Relaxed point defects in Sm2InTe (Cmcm)

Each is one defect in a periodic cell, named by the atoms that it adds and removes. Nearby atoms may have rearranged, and its site needn't be the most stable one. Unless it was free, the lattice is the bulk crystal's, which may come from another functional.

One In vacancy (In11Sm24Te12), relaxed in r2SCAN+rVV10:
47
Lattice="9.0893 0 -4.3669 -2.2723 -12.0062 0 -4.5447 -24.0125 -13.1008" pbc="T T T"
Te 2.257 -31.449 -16.38
Sm 2.275 -28.402 -16.378
Sm 4.508 -22.494 -16.382
Sm -0.009 -31.767 -14.17
Te 0.005 -28.633 -14.187
Sm 0.069 -25.549 -14.185
In 2.272 -23.011 -14.198
Sm -2.276 -28.253 -12.023
In -2.316 -25.041 -12.027
In 2.276 -25.033 -11.98
Sm -0.013 -22.48 -12.023
Sm 4.545 -22.478 -12.02
Te -0.018 -19.4 -11.999
Te 4.544 -19.397 -11.995
Sm 4.554 -16.244 -12.028
Te -4.53 -28.642 -9.827
Sm -4.596 -25.554 -9.828
Sm -0.022 -25.57 -9.837
In -2.277 -23.013 -9.835
In 2.271 -23.004 -9.826
Sm -2.292 -19.782 -9.825
Sm 2.261 -19.779 -9.827
Te 2.283 -16.637 -9.83
Te -0.015 -19.4 -7.655
In 4.543 -13.026 -7.671
Te 6.816 -7.393 -7.654
Sm 0.007 -16.252 -7.643
Sm 4.553 -16.247 -7.622
In 0.004 -13.036 -7.64
Sm 2.26 -10.471 -7.64
Sm 6.819 -10.476 -7.625
Sm -2.261 -19.79 -5.458
Te -2.264 -16.639 -5.456
Te 2.271 -16.627 -5.46
In 0.002 -11.003 -5.451
In 4.536 -11.006 -5.452
Sm 4.533 -7.758 -5.482
Sm -2.237 -13.562 -5.445
Sm 2.344 -13.541 -5.449
In 0.053 -13.03 -3.26
Sm 2.288 -10.452 -3.265
Te 2.273 -7.386 -3.275
Sm 2.293 -4.235 -3.261
Sm -2.321 -13.547 -1.11
In -0.003 -10.994 -1.09
Sm -0.003 -7.765 -1.096
Te 0.011 -4.625 -1.094
